Relaxed structures from a DFT study of C on Ga's site at the As core of the 90° Shockley partial in GaAs (F-43m)

They can include metastable forms and reference structures, such as a clean host or a free molecule. Learned potentials proposed many of the starting structures, and made any amorphous part.

The defect in the dipole's cell (As288CGa287, charge -1), relaxed in r2SCAN:
576
Lattice="19.6274 -19.6999 0.0151 21.968 19.6999 -0.0305 0 0 16.0337" pbc="T T T"
As 20.431 -16.829 0.024
Ga 22.722 -16.001 0.019
As 15.675 -13.542 0.024
As 22.623 -13.544 0.012
Ga 17.996 -12.716 0.02
As 10.981 -10.286 0.022
As 17.967 -10.255 0.013
Ga 20.287 -9.437 0.008
As 20.322 -6.977 0.005
Ga 22.64 -6.154 -0.001
Ga 29.487 -6.211 0.006
Ga 8.595 -6.126 0.021
Ga 15.7 -6.145 0.002
As 8.502 -3.668 0.023
As 22.762 -3.694 -0.005
As 36.156 -3.696 0.008
Ga 3.803 -2.872 0.022
Ga 18.191 -2.868 -0.001
As 18.539 -0.422 -0.001
Ga 1.096 0.41 0.033
As 35.443 2.829 0.04
As 21.147 2.873 -0.007
As 14.363 3.004 -0.01
Ga 30.637 3.454 0.042
Ga 23.481 3.703 -0.01
Ga 37.753 3.698 0.013
Ga 16.644 3.758 -0.002
As 30.632 5.991 -0.013
As 16.71 6.194 0.002
As 23.586 6.159 -0.006
Ga 32.943 6.913 0.003
Ga 19.002 7.003 -0.005
Ga 25.919 6.964 -0.003
As 25.95 9.427 -0.002
As 19.016 9.452 -0.001
Ga 14.424 10.225 0.021
Ga 28.281 10.237 0.007
Ga 21.315 10.272 -0.006
As 21.27 12.726 -0.006
As 28.249 12.706 -0.003
Ga 16.645 13.545 -0.008
Ga 23.576 13.542 -0.008
As 23.464 15.997 -0.013
Ga 18.801 16.832 -0.011
Ga 31.777 -2.865 0.077
As 32.397 -0.479 0.087
As 3.441 -0.421 0.086
Ga 7.909 0.394 0.064
Ga 35.685 0.362 0.083
As 14.386 12.663 0.059
Ga 13.89 0.621 0.27
Ga 11.646 0.609 1.305
Ga 12.177 -6.058 1.946
As 12.24 -3.573 1.855
As 28.824 -0.486 1.943
Ga 24.339 0.421 1.939
As 10.974 2.932 1.896
Ga 8.706 7.016 1.944
As 16.981 -16.823 2.033
Ga 19.282 -15.993 2.029
As 19.169 -13.538 2.02
As 26.049 -13.506 1.99
Ga 14.476 -12.745 2.03
Ga 21.474 -12.719 2.014
As 14.47 -10.262 2.016
As 21.438 -10.263 2.009
As 28.309 -10.251 1.983
Ga 30.618 -9.489 1.994
Ga 9.82 -9.409 2.027
Ga 16.803 -9.432 2.02
Ga 23.739 -9.435 2.006
As 30.605 -7.062 1.995
As 16.841 -6.964 2.021
As 23.765 -6.983 2.003
As 9.828 -6.912 2.018
Ga 19.178 -6.151 2.012
Ga 26.07 -6.176 1.995
As 5.022 -3.679 2.033
As 19.308 -3.69 2.015
As 26.162 -3.722 1.993
Ga 21.647 -2.857 1.999
Ga 28.466 -2.929 1.992
Ga 14.685 -2.81 1.98
As 21.979 -0.408 1.985
Ga 17.504 0.414 2.03
Ga 39.234 0.415 1.973
As 4.24 2.868 2.007
As 17.72 2.874 2.001
As 24.648 2.868 1.982
Ga 34.184 3.57 2.042
Ga 20.023 3.704 2
Ga 27.027 3.656 1.995
Ga 6.494 3.752 1.965
Ga 13.215 3.825 1.968
As 27.098 6.124 1.992
As 34.113 6.07 2.014
As 13.271 6.244 1.997
As 20.128 6.161 1.998
Ga 29.465 6.876 2.01
Ga 15.573 6.998 2.006
Ga 22.438 6.989 1.999
As 15.576 9.435 2.018
As 22.47 9.447 1.999
As 29.476 9.383 1.999
Ga 17.86 10.271 1.998
Ga 24.787 10.267 1.999
As 17.81 12.722 1.994
As 24.757 12.728 1.999
Ga 20.1 13.54 1.996
Ga 27.078 13.558 2.003
As 19.981 15.991 1.985
Ga 22.265 16.818 1.985
As 21.937 19.273 1.986
Ga 32.86 -6.181 2.064
As 32.826 -3.735 2.12
Ga 35.089 -2.857 2.053
Ga 7.342 -2.798 2.069
As 34.581 -0.485 2.074
As 15.213 -0.398 2.06
Ga 4.644 0.418 2.074
As 31.762 2.73 2.113
As 7.029 -0.344 2.208
Ga 31.185 0.308 2.155
As 11.756 -0.362 3.636
Ga 11.191 -2.753 3.916
Ga 27.69 0.381 3.904
Ga 35.861 0.387 3.929
Ga 9.86 3.802 3.926
As 9.849 6.235 3.94
As 20.44 -16.827 4.032
Ga 22.731 -16 4.03
As 15.692 -13.534 4.027
As 22.62 -13.548 4.019
Ga 18.008 -12.713 4.023
Ga 24.911 -12.723 4.009
As 10.984 -10.265 4.031
As 17.977 -10.254 4.018
As 24.867 -10.276 4.007
Ga 27.161 -9.474 3.993
Ga 13.306 -9.389 4.011
Ga 20.294 -9.437 4.014
As 20.329 -6.98 4.011
As 27.159 -7.042 3.998
As 13.324 -6.899 3.988
Ga 29.465 -6.316 3.997
Ga 22.641 -6.151 4.005
Ga 15.681 -6.108 4.023
Ga 8.672 -6.011 4.028
As 29.473 -3.906 3.98
As 22.762 -3.696 4.001
As 36.226 -3.748 4.024
As 15.78 -3.641 4.031
As 8.697 -3.501 4.036
Ga 3.777 -2.885 4.025
Ga 25.078 -2.875 3.993
Ga 18.163 -2.846 4.017
As 3.436 -0.428 4.024
As 25.374 -0.426 3.971
As 38.2 -0.421 4.01
Ga 1.113 0.414 4.005
Ga 14.056 0.398 4.047
Ga 20.878 0.424 4.022
As 28.169 2.812 4.014
As 35.455 2.841 4.029
As 14.288 2.873 3.955
As 21.16 2.877 4
As 7.577 2.996 3.994
Ga 16.583 3.691 3.999
Ga 23.496 3.702 3.991
Ga 37.76 3.708 4.002
As 16.681 6.148 4.006
As 23.601 6.164 3.996
Ga 32.948 6.941 4.014
Ga 12.138 7.027 3.998
Ga 18.979 6.976 4
Ga 25.936 6.98 3.995
As 19.003 9.43 3.998
As 12.127 9.455 4.001
As 25.972 9.451 3.998
Ga 14.426 10.244 4.014
Ga 21.304 10.258 4.003
Ga 28.31 10.275 3.998
As 14.397 12.68 4.027
As 21.261 12.713 4
As 28.308 12.766 3.997
Ga 16.676 13.513 4.014
Ga 23.565 13.532 4
As 23.445 15.986 3.993
Ga 18.85 16.824 4.004
As 18.528 -0.402 4.074
Ga 30.599 3.564 4.097
As 30.614 6.062 4.057
Ga 31.688 -3.006 4.171
Ga 8.066 0.604 4.296
As 31.218 -0.607 4.617
Ga 10.307 0.597 5.332
As 28.928 -0.611 5.754
As 10.943 2.922 5.907
As 16.976 -16.819 6.041
Ga 19.281 -15.994 6.039
As 19.171 -13.537 6.031
As 26.046 -13.506 6.027
Ga 14.515 -12.701 6.026
Ga 21.476 -12.721 6.026
As 21.436 -10.264 6.021
As 28.31 -10.257 5.997
As 14.489 -10.232 6.012
Ga 30.609 -9.471 6.021
Ga 9.82 -9.395 6.032
Ga 16.819 -9.421 6.02
Ga 23.737 -9.439 6.009
As 16.856 -6.961 6.013
As 23.76 -6.989 6.01
As 30.605 -7.043 6.023
As 9.827 -6.904 6.033
Ga 26.065 -6.194 6.003
Ga 12.174 -6.052 6.012
Ga 19.189 -6.149 6.014
As 4.994 -3.711 6.023
As 19.319 -3.693 6.009
As 26.144 -3.747 6.001
As 12.228 -3.564 6.009
Ga 28.446 -3.002 5.96
Ga 21.656 -2.86 6.007
Ga 35.09 -2.922 6.019
Ga 7.3 -2.819 6.021
As 34.852 -0.46 5.959
As 21.998 -0.413 6.015
Ga 24.323 0.434 5.991
Ga 39.325 0.43 5.998
As 4.234 2.872 6.024
As 17.7 2.871 6.008
As 24.633 2.881 6.002
Ga 13.233 3.718 5.969
Ga 20.018 3.696 6.001
Ga 26.995 3.689 5.987
Ga 34.26 3.688 6.033
Ga 6.499 3.752 6.024
As 13.257 6.169 5.986
As 20.123 6.158 6.005
As 27.086 6.152 6.007
As 34.163 6.152 6.017
Ga 8.71 7.004 5.962
Ga 15.55 6.98 6.005
Ga 22.438 6.979 6.001
Ga 29.433 6.956 6.028
As 15.563 9.427 6.016
As 22.466 9.438 6.006
As 29.463 9.435 6.017
Ga 17.862 10.236 6.007
Ga 24.785 10.253 6.004
As 17.829 12.68 6.005
As 24.746 12.713 6.004
Ga 20.111 13.531 6.01
Ga 27.067 13.531 6
As 20.007 15.985 6.007
Ga 22.289 16.82 6.009
As 22.024 19.284 6.013
Ga 32.899 -6.261 6.065
As 32.869 -3.833 6.121
Ga 14.641 -2.778 6.058
As 6.743 -0.407 6.102
Ga 4.458 0.406 6.068
Ga 17.331 0.424 6.071
As 31.934 2.804 6.119
As 14.936 -0.328 6.198
Ga 32.593 0.413 6.36
As 10.196 -0.39 7.643
Ga 10.811 -2.778 7.918
As 25.523 -0.419 7.936
Ga 27.927 0.406 7.876
Ga 35.941 0.395 7.926
Ga 9.874 3.77 7.927
As 20.439 -16.827 8.047
Ga 22.728 -15.999 8.04
As 15.688 -13.528 8.037
As 22.627 -13.54 8.031
Ga 18.008 -12.708 8.036
Ga 24.908 -12.679 8.019
As 10.983 -10.252 8.041
As 17.973 -10.247 8.03
As 24.88 -10.235 8.016
Ga 13.317 -9.415 8.019
Ga 20.293 -9.431 8.025
Ga 27.183 -9.434 8.001
As 20.327 -6.972 8.023
As 27.202 -6.988 8.008
As 13.355 -6.942 7.995
Ga 29.505 -6.196 8.02
Ga 8.594 -6.124 8.041
Ga 15.704 -6.137 8.02
Ga 22.645 -6.148 8.016
As 36.227 -3.787 8.008
As 8.5 -3.666 8.041
As 15.832 -3.681 8.013
As 22.771 -3.688 8.013
As 29.563 -3.742 8.007
Ga 3.806 -2.876 8.048
Ga 18.192 -2.863 8.017
Ga 25.094 -2.859 7.998
As 18.542 -0.419 8.017
As 38.237 -0.431 8.006
Ga 20.867 0.426 8
As 28.201 2.849 7.969
As 35.46 2.833 8.029
As 7.631 2.876 8.005
As 21.148 2.877 8.01
As 14.362 3.003 8.005
Ga 23.483 3.706 8.004
Ga 37.768 3.714 8.022
Ga 16.643 3.76 8.01
As 30.613 6.095 8.03
As 9.842 6.206 7.961
As 16.709 6.197 8.01
As 23.587 6.162 8.012
Ga 12.138 6.987 7.989
Ga 19.002 7.004 8.013
Ga 25.92 6.968 8.014
Ga 32.946 6.96 8.014
As 12.131 9.419 7.997
As 25.949 9.43 8.016
As 19.016 9.452 8.02
Ga 14.426 10.22 8.029
Ga 28.28 10.239 8.029
Ga 21.316 10.269 8.013
As 21.272 12.723 8.018
As 28.248 12.708 8.017
Ga 16.683 13.476 8.008
Ga 23.578 13.54 8.015
As 23.466 15.995 8.018
Ga 18.847 16.804 8.012
As 3.456 -0.423 8.124
Ga 1.119 0.413 8.088
Ga 7.904 0.393 8.083
Ga 30.606 3.61 8.056
As 14.398 12.658 8.062
Ga 31.874 -3.014 8.185
Ga 13.89 0.62 8.286
As 32.432 -0.627 8.666
Ga 11.645 0.607 9.321
As 34.688 -0.615 9.765
As 12.24 -3.572 9.873
As 10.973 2.93 9.913
As 16.988 -16.818 10.049
Ga 19.291 -15.989 10.049
As 19.171 -13.535 10.04
As 26.048 -13.507 10.008
Ga 14.477 -12.743 10.039
Ga 21.477 -12.716 10.033
As 14.469 -10.261 10.032
As 21.441 -10.259 10.027
As 28.306 -10.255 10.002
Ga 30.614 -9.5 10.013
Ga 16.803 -9.432 10.036
Ga 23.743 -9.431 10.023
As 30.601 -7.072 10.014
As 16.841 -6.963 10.038
As 23.772 -6.978 10.019
As 9.828 -6.909 10.04
Ga 26.078 -6.168 10.01
Ga 12.177 -6.056 9.966
Ga 19.178 -6.149 10.029
As 19.308 -3.688 10.032
As 26.173 -3.712 10.005
Ga 35.103 -3.027 10.022
Ga 21.647 -2.853 10.013
Ga 28.48 -2.923 10.006
Ga 14.684 -2.808 9.998
As 28.814 -0.47 9.96
As 21.987 -0.406 10.002
Ga 17.503 0.417 10.045
Ga 24.351 0.423 9.951
As 4.242 2.868 10.029
As 17.719 2.877 10.016
As 24.648 2.871 10
Ga 34.17 3.588 10.016
Ga 20.023 3.706 10.018
Ga 27.025 3.657 10.002
Ga 6.495 3.751 9.984
Ga 13.215 3.822 9.984
As 27.096 6.126 10.014
As 34.106 6.081 10.012
As 13.271 6.241 10.013
As 20.126 6.163 10.018
Ga 8.705 7.012 9.962
Ga 15.575 6.991 10.018
Ga 22.438 6.988 10.017
As 15.578 9.425 10.028
As 22.469 9.447 10.021
As 29.471 9.398 10.037
Ga 17.863 10.26 10.029
Ga 24.787 10.265 10.021
As 17.814 12.711 10.038
As 24.757 12.726 10.022
Ga 20.104 13.534 10.025
Ga 27.079 13.556 10.026
As 19.982 15.987 10.03
Ga 22.267 16.817 10.022
As 21.93 19.273 10.042
Ga 9.819 -9.404 10.054
Ga 32.885 -6.293 10.111
As 5.023 -3.681 10.058
Ga 7.343 -2.799 10.091
As 15.213 -0.397 10.077
Ga 4.651 0.418 10.106
Ga 39.226 0.423 10.054
As 31.733 2.774 10.102
Ga 29.454 6.898 10.059
As 32.852 -3.862 10.218
As 7.034 -0.344 10.233
Ga 31.077 0.403 10.408
As 11.758 -0.363 11.653
Ga 11.192 -2.753 11.934
Ga 27.69 0.385 11.938
Ga 35.545 0.413 11.938
Ga 9.861 3.799 11.943
Ga 22.734 -15.997 12.05
As 15.674 -13.548 12.041
As 22.622 -13.544 12.037
Ga 17.998 -12.721 12.041
Ga 24.913 -12.718 12.027
As 17.97 -10.262 12.035
As 24.871 -10.269 12.024
Ga 27.167 -9.464 12.011
Ga 13.302 -9.402 12.03
Ga 20.289 -9.442 12.031
As 20.326 -6.984 12.027
As 27.17 -7.026 12.014
As 13.322 -6.909 12.006
Ga 29.48 -6.297 12.017
Ga 22.64 -6.153 12.021
Ga 15.678 -6.113 12.041
As 29.481 -3.869 12.004
As 22.76 -3.697 12.013
As 15.777 -3.645 12.048
Ga 3.777 -2.884 12.049
Ga 25.075 -2.876 12.004
Ga 18.161 -2.847 12.033
As 25.376 -0.427 11.993
As 37.979 -0.423 12
Ga 1.104 0.414 12.046
Ga 20.876 0.423 12.036
As 28.161 2.809 12.032
As 14.288 2.873 11.973
As 21.159 2.875 12.017
As 35.428 2.862 11.999
As 7.578 2.994 12.012
Ga 16.583 3.69 12.016
Ga 23.495 3.701 12.009
Ga 37.765 3.697 12.009
As 16.68 6.147 12.024
As 9.848 6.23 11.957
As 23.599 6.163 12.015
Ga 32.941 6.912 12.036
Ga 12.137 7.018 12.015
Ga 18.978 6.975 12.023
Ga 25.934 6.976 12.017
As 12.127 9.444 12.018
As 19.002 9.43 12.029
As 25.972 9.447 12.019
Ga 14.437 10.195 12.04
Ga 21.303 10.257 12.025
Ga 28.308 10.278 12.029
As 21.26 12.713 12.028
As 28.309 12.767 12.022
Ga 23.564 13.531 12.023
As 23.445 15.985 12.023
Ga 18.812 16.834 12.028
As 20.442 -16.826 12.053
As 10.981 -10.287 12.051
Ga 8.674 -6.012 12.051
As 36.182 -3.716 12.088
As 8.7 -3.502 12.056
As 3.429 -0.428 12.053
As 18.526 -0.403 12.09
Ga 14.057 0.398 12.064
Ga 30.605 3.498 12.141
As 30.616 6.018 12.098
As 14.414 12.62 12.072
Ga 16.662 13.522 12.051
Ga 31.711 -3.022 12.24
Ga 8.074 0.604 12.316
As 31.253 -0.545 12.781
Ga 10.312 0.597 13.35
As 28.929 -0.588 13.811
As 10.945 2.922 13.925
As 19.16 -13.543 14.048
As 26.044 -13.508 14.044
Ga 14.483 -12.751 14.048
Ga 21.469 -12.725 14.043
As 14.47 -10.27 14.029
As 21.433 -10.267 14.037
As 28.303 -10.265 14.014
Ga 30.602 -9.486 14.036
Ga 16.804 -9.442 14.037
Ga 23.735 -9.44 14.026
As 30.587 -7.061 14.042
As 16.847 -6.977 14.029
As 23.759 -6.988 14.025
Ga 19.182 -6.158 14.03
Ga 26.065 -6.19 14.02
Ga 12.173 -6.06 14.029
As 4.998 -3.71 14.041
As 19.314 -3.7 14.024
As 26.135 -3.74 14.013
As 12.228 -3.57 14.026
Ga 28.439 -2.999 13.997
Ga 21.652 -2.865 14.021
Ga 7.304 -2.818 14.038
As 21.991 -0.418 14.03
As 34.425 -0.329 14.013
Ga 24.314 0.432 14.007
Ga 39.181 0.417 14.004
As 4.236 2.872 14.04
As 17.698 2.87 14.026
As 24.63 2.877 14.02
Ga 13.235 3.718 13.986
Ga 20.017 3.692 14.018
Ga 26.994 3.681 14.014
Ga 6.5 3.751 14.041
As 27.087 6.142 14.027
As 34.124 6.062 14.033
As 13.258 6.168 14.005
As 20.122 6.153 14.024
Ga 8.707 6.998 13.978
Ga 15.554 6.97 14.03
Ga 22.436 6.977 14.019
As 22.467 9.435 14.024
As 29.466 9.414 14.038
Ga 17.855 10.251 14.032
Ga 24.784 10.251 14.023
As 17.813 12.704 14.043
As 24.748 12.71 14.022
Ga 20.098 13.544 14.028
Ga 27.067 13.534 14.019
As 19.98 16.001 14.028
Ga 22.266 16.828 14.023
As 21.929 19.285 14.011
As 16.956 -16.821 14.055
Ga 19.27 -16 14.053
Ga 9.82 -9.412 14.052
As 9.828 -6.917 14.051
Ga 32.886 -6.321 14.084
Ga 34.953 -2.859 14.055
Ga 14.64 -2.781 14.075
As 6.75 -0.407 14.118
Ga 4.468 0.407 14.084
Ga 17.329 0.423 14.088
As 31.988 2.44 14.117
Ga 34.239 3.57 14.059
Ga 29.442 6.927 14.059
As 15.568 9.413 14.05
As 32.815 -3.905 14.17
As 14.934 -0.33 14.215
C 32.391 0.317 14.194
As 10.2 -0.391 15.659
Ga 10.813 -2.78 15.934
Ga 27.886 0.394 15.942
Ga 9.876 3.772 15.944
Ga 24.904 -12.684 16.035
As 24.873 -10.242 16.032
Ga 13.31 -9.433 16.036
Ga 27.175 -9.442 16.018
As 13.352 -6.955 16.01
As 27.187 -7 16.025
As 29.527 -3.771 16.023
As 15.831 -3.687 16.03
Ga 25.084 -2.872 16.021
As 25.498 -0.431 15.953
As 38.075 -0.421 16.006
Ga 20.862 0.423 16.016
As 28.194 2.825 15.994
As 7.633 2.876 16.021
As 9.842 6.207 15.977
Ga 12.139 6.988 16.006
As 12.13 9.419 16.013
